Relaxed structures from a DFT study of Ru substituting for Si at the (011) twin boundary in C54 TiSi2

They can include metastable forms and reference structures, such as a clean host or a free molecule. Learned potentials proposed many of the starting structures, and made any amorphous part.

A slab (RuSi127Ti64), relaxed in r2SCAN with the first 40 atoms held:
192
Lattice="9.5577 5.9227 0 -9.5577 5.9227 0 0 0 36.36" pbc="T T F"
Si 0.636 0.672 14.702
Si -5.349 3.63 14.705
Si -0.57 3.63 14.705
Si 4.209 3.63 14.705
Si -4.143 6.595 14.702
Si 0.636 6.595 14.702
Si 5.415 6.595 14.702
Si -0.57 9.553 14.705
Si -2.964 2.669 15.547
Si 1.815 2.669 15.547
Si -6.527 5.633 15.548
Si -1.748 5.633 15.548
Si 3.031 5.633 15.548
Si 7.81 5.633 15.548
Si -2.964 8.592 15.547
Si 1.815 8.592 15.547
Ti -0.604 1.732 16.701
Ti -4.108 4.691 16.7
Ti 0.671 4.692 16.7
Ti 5.45 4.691 16.7
Ti -5.383 7.656 16.701
Ti -0.604 7.655 16.701
Ti 4.175 7.655 16.701
Ti 0.671 10.614 16.7
Si -2.963 2.673 17.856
Si 1.816 2.673 17.856
Si -6.526 5.635 17.856
Si -1.747 5.635 17.856
Si 3.032 5.635 17.856
Si 7.811 5.635 17.856
Si -2.963 8.596 17.856
Si 1.816 8.596 17.856
Si 0.637 0.671 18.694
Si -5.348 3.632 18.695
Si -0.569 3.632 18.695
Si 4.21 3.632 18.695
Si -4.142 6.594 18.694
Si 0.637 6.594 18.694
Si 5.416 6.594 18.694
Si -0.569 9.555 18.695
Si -0.213 3.077 6.498
Si 4.564 3.078 6.498
Si -0.213 9 6.498
Si 4.565 9 6.498
Si -5.43 5.34 6.906
Si -0.651 5.339 6.906
Si 4.128 5.34 6.905
Si -0.651 11.262 6.906
Ti -2.95 4.285 7.746
Ti 1.829 4.285 7.746
Ti 6.607 4.285 7.746
Ti 1.829 10.208 7.746
Ti -1.767 1.413 7.801
Ti -6.546 7.336 7.801
Ti -1.767 7.335 7.801
Ti 3.011 7.336 7.801
Si -8.889 6.334 8.734
Si -4.11 6.334 8.734
Si 0.669 6.335 8.734
Si 5.447 6.335 8.734
Si -5.332 3.396 8.818
Si -0.554 3.396 8.818
Si 4.225 3.396 8.818
Si -0.554 9.319 8.818
Si -2.967 2.44 9.727
Si 1.812 2.44 9.727
Si -6.502 5.354 9.725
Si -1.723 5.354 9.725
Si 3.056 5.354 9.726
Si 7.835 5.354 9.726
Si -2.967 8.363 9.727
Si 1.812 8.363 9.727
Ti -0.564 1.477 10.703
Ti -4.131 4.471 10.728
Ti 0.648 4.471 10.728
Ti 5.427 4.471 10.728
Ti -5.343 7.4 10.703
Ti -0.564 7.4 10.703
Ti 4.215 7.4 10.704
Ti 0.648 10.393 10.728
Si -1.752 3.527 11.686
Si 3.026 3.527 11.686
Si -7.726 6.507 11.668
Si -2.947 6.507 11.668
Si 1.831 6.507 11.668
Si 6.611 6.507 11.668
Si -1.752 9.449 11.686
Si 3.026 9.45 11.686
Si 0.622 2.517 12.719
Si -5.333 5.48 12.723
Si -0.554 5.48 12.723
Si 4.225 5.48 12.723
Si -4.157 8.44 12.718
Si 0.622 8.44 12.719
Si 5.4 8.44 12.719
Si -0.554 11.403 12.723
Ti -1.749 1.593 13.671
Ti -2.965 4.553 13.672
Ti 1.814 4.553 13.672
Ti 6.593 4.554 13.672
Ti -6.528 7.515 13.67
Ti -1.749 7.516 13.671
Ti 3.03 7.515 13.671
Ti 1.814 10.477 13.672
Ti -1.744 1.594 19.729
Ti -2.967 4.555 19.727
Ti 1.813 4.556 19.73
Ti 6.592 4.556 19.727
Ti -6.523 7.518 19.729
Ti -1.745 7.516 19.728
Ti 3.034 7.517 19.73
Ti 1.811 10.478 19.728
Si 0.624 2.527 20.683
Si -5.335 5.486 20.678
Si -0.557 5.487 20.682
Si 4.226 5.486 20.682
Si 0.621 8.448 20.684
Si 5.402 8.447 20.68
Si -4.156 8.452 20.684
Si -0.556 11.409 20.682
Si -1.757 3.534 21.721
Si 3.023 3.543 21.732
Si -7.737 6.495 21.721
Si -2.96 6.493 21.719
Si 1.823 6.5 21.727
Si 6.6 6.498 21.724
Si -1.757 9.463 21.725
Si 3.022 9.46 21.723
Ti -0.563 1.493 22.675
Ti -4.152 4.451 22.67
Ti 0.627 4.46 22.68
Ti 5.403 4.461 22.688
Ti -5.345 7.415 22.677
Ti -0.564 7.419 22.687
Ti 4.218 7.423 22.68
Ti 0.631 10.38 22.68
Si -2.952 2.426 23.644
Si 1.816 2.418 23.636
Si -6.537 5.373 23.634
Si -1.759 5.369 23.632
Si 3.019 5.391 23.649
Si 7.801 5.387 23.641
Si -2.965 8.337 23.62
Si 1.829 8.342 23.642
Si 0.63 0.45 24.666
Si -5.33 3.436 24.683
Si -0.555 3.426 24.685
Si 4.213 3.434 24.685
Si -4.154 6.36 24.66
Si 0.64 6.377 24.677
Si 5.401 6.39 24.684
Si -0.56 9.35 24.677
Ti -1.759 1.407 25.647
Ti 6.594 4.351 25.633
Ti -6.53 7.311 25.62
Ti -1.735 7.3 25.586
Ti 1.832 10.261 25.647
Ti -2.945 4.346 25.665
Ti 1.827 4.343 25.663
Ti 3.032 7.348 25.665
Si -4.133 8.187 26.539
Si 0.657 2.294 26.616
Si -0.562 5.277 26.632
Si 5.413 8.254 26.637
Si -0.585 11.225 26.609
Si -5.341 5.305 26.664
Si 4.22 5.307 26.666
Si 0.644 8.254 26.678
Si 1.818 6.247 27.544
Si -2.91 6.275 27.502
Si -1.704 9.165 27.518
Si 3.046 3.259 27.619
Si -7.739 6.25 27.55
Si 6.568 6.247 27.641
Si -1.741 3.286 27.683
Si 3.037 9.271 27.677
Ti 5.526 4.073 28.537
Ti -0.546 1.236 28.606
Ti 0.651 4.212 28.552
Ti -4.063 4.327 28.626
Ti -0.587 7.128 28.648
Ti -5.302 7.183 28.6
Ti 4.157 7.242 28.601
Ti 0.488 10.23 28.652
Si -2.978 1.956 29.438
Si 1.813 2.24 29.49
Si 1.674 8.241 29.458
Si 7.654 5.247 29.632
Ru -2.355 8.812 29.726
Si -7.249 5.86 29.814
Si -2.992 6.473 29.849
Si 2.051 6 29.876

A slab (RuSi127Ti64), relaxed in r2SCAN with the first 40 atoms held:
192
Lattice="9.5577 5.9227 0 -9.5577 5.9227 0 0 0 36.36" pbc="T T F"
Si 0.636 0.672 14.702
Si -5.349 3.63 14.705
Si -0.57 3.63 14.705
Si 4.209 3.63 14.705
Si -4.143 6.595 14.702
Si 0.636 6.595 14.702
Si 5.415 6.595 14.702
Si -0.57 9.553 14.705
Si -2.964 2.669 15.547
Si 1.815 2.669 15.547
Si -6.527 5.633 15.548
Si -1.748 5.633 15.548
Si 3.031 5.633 15.548
Si 7.81 5.633 15.548
Si -2.964 8.592 15.547
Si 1.815 8.592 15.547
Ti -0.604 1.732 16.701
Ti -4.108 4.691 16.7
Ti 0.671 4.692 16.7
Ti 5.45 4.691 16.7
Ti -5.383 7.656 16.701
Ti -0.604 7.655 16.701
Ti 4.175 7.655 16.701
Ti 0.671 10.614 16.7
Si -2.963 2.673 17.856
Si 1.816 2.673 17.856
Si -6.526 5.635 17.856
Si -1.747 5.635 17.856
Si 3.032 5.635 17.856
Si 7.811 5.635 17.856
Si -2.963 8.596 17.856
Si 1.816 8.596 17.856
Si 0.637 0.671 18.694
Si -5.348 3.632 18.695
Si -0.569 3.632 18.695
Si 4.21 3.632 18.695
Si -4.142 6.594 18.694
Si 0.637 6.594 18.694
Si 5.416 6.594 18.694
Si -0.569 9.555 18.695
Si 4.479 3.033 6.496
Si -4.974 3.106 6.539
Si -0.092 8.865 6.537
Si 0.25 2.613 6.705
Si -0.565 4.94 6.89
Si 4.267 5.342 6.881
Si -0.698 11.136 6.915
Si -5.446 5.356 7.146
Ti -6.84 7.419 7.64
Ti -1.778 1.385 7.761
Ti 6.539 4.185 7.803
Ti 1.897 4.297 7.759
Ti -3.047 4.479 7.772
Ti -1.726 7.188 7.761
Ti 3.025 7.304 7.794
Ti 1.789 10.213 7.751
Ru -4.172 7.201 7.936
Si 0.574 0.413 8.685
Si 0.681 6.32 8.72
Si 5.45 6.332 8.748
Si -5.369 3.376 8.841
Si -0.631 3.406 8.818
Si -0.598 9.282 8.815
Si 4.174 3.368 8.851
Si -2.968 2.439 9.712
Si 7.812 5.347 9.718
Si -6.505 5.403 9.663
Si 1.81 8.357 9.71
Si 1.779 2.428 9.771
Si -1.798 5.415 9.758
Si 3.031 5.373 9.769
Si -2.947 8.283 9.781
Ti -0.58 1.471 10.711
Ti -4.139 4.479 10.72
Ti 0.629 4.47 10.739
Ti 5.429 4.468 10.735
Ti -5.331 7.398 10.679
Ti -0.552 7.392 10.714
Ti 4.215 7.409 10.713
Ti 0.639 10.391 10.712
Si -1.758 3.523 11.689
Si 3.02 3.522 11.675
Si -7.732 6.507 11.667
Si -2.954 6.508 11.683
Si 1.828 6.5 11.681
Si 6.609 6.511 11.67
Si -1.741 9.451 11.689
Si 3.016 9.45 11.675
Si 0.62 2.517 12.717
Si -5.335 5.477 12.72
Si -0.563 5.481 12.727
Si 4.222 5.479 12.727
Si -4.157 8.445 12.713
Si 0.625 8.445 12.72
Si 5.399 8.428 12.73
Si -0.551 11.4 12.725
Ti -1.747 1.593 13.671
Ti -2.97 4.55 13.67
Ti 1.812 4.552 13.673
Ti 6.595 4.555 13.669
Ti -6.52 7.513 13.663
Ti -1.746 7.517 13.675
Ti 3.03 7.518 13.67
Ti 1.817 10.479 13.669
Ti -1.744 1.595 19.729
Ti -2.966 4.557 19.727
Ti 1.812 4.557 19.727
Ti 6.591 4.557 19.727
Ti -6.523 7.518 19.729
Ti -1.744 7.518 19.729
Ti 3.035 7.518 19.729
Ti 1.812 10.479 19.727
Si 0.624 2.529 20.683
Si -5.334 5.488 20.681
Si -0.556 5.488 20.681
Si 4.224 5.488 20.682
Si -4.155 8.452 20.683
Si 0.623 8.452 20.683
Si 5.403 8.452 20.684
Si -0.555 11.411 20.682
Si -1.756 3.541 21.724
Si 3.023 3.541 21.725
Si -7.737 6.497 21.721
Si -2.958 6.497 21.721
Si 1.821 6.497 21.721
Si 6.6 6.497 21.721
Si -1.756 9.463 21.724
Si 3.023 9.464 21.725
Ti -0.562 1.498 22.679
Ti -4.153 4.46 22.681
Ti 0.626 4.46 22.681
Ti 5.405 4.46 22.681
Ti -5.341 7.421 22.678
Ti -0.562 7.421 22.678
Ti 4.217 7.421 22.678
Ti 0.626 10.383 22.681
Si -2.954 2.422 23.635
Si 1.825 2.422 23.635
Si -6.539 5.382 23.639
Si -1.76 5.382 23.639
Si 3.019 5.382 23.639
Si 7.798 5.382 23.639
Si -2.954 8.345 23.635
Si 1.825 8.345 23.635
Si 0.633 0.457 24.667
Si -5.336 3.437 24.684
Si -0.557 3.437 24.684
Si 4.222 3.437 24.684
Si -4.146 6.379 24.667
Si 0.633 6.379 24.667
Si 5.412 6.38 24.668
Si -0.557 9.36 24.684
Ti -1.743 1.41 25.631
Ti -6.522 7.333 25.631
Ti -1.743 7.333 25.631
Ti 3.036 7.333 25.631
Ti -2.955 4.34 25.654
Ti 1.823 4.34 25.654
Ti 6.602 4.34 25.655
Ti 1.823 10.262 25.654
Si 0.665 2.295 26.634
Si -5.355 5.305 26.632
Si -0.576 5.305 26.633
Si 4.202 5.305 26.633
Si -4.114 8.218 26.633
Si 0.665 8.218 26.634
Si 5.443 8.217 26.633
Si -0.576 11.228 26.633
Si -7.724 6.259 27.54
Si -2.945 6.259 27.54
Si 1.834 6.259 27.54
Si 6.613 6.259 27.54
Si -1.722 3.276 27.624
Si 3.057 3.276 27.624
Si -1.722 9.198 27.624
Si 3.057 9.198 27.624
Ti -0.564 1.226 28.611
Ti -4.159 4.275 28.557
Ti 0.62 4.274 28.557
Ti 5.399 4.274 28.557
Ti -5.343 7.148 28.611
Ti -0.564 7.148 28.611
Ti 4.215 7.148 28.611
Ti 0.62 10.197 28.557
Si -3.042 2.278 29.452
Si 1.737 2.278 29.452
Si -3.042 8.2 29.452
Si 1.737 8.201 29.452
Si -7.383 5.939 29.86
Si -2.605 5.939 29.86
Si 2.174 5.939 29.86
Si 6.953 5.939 29.86
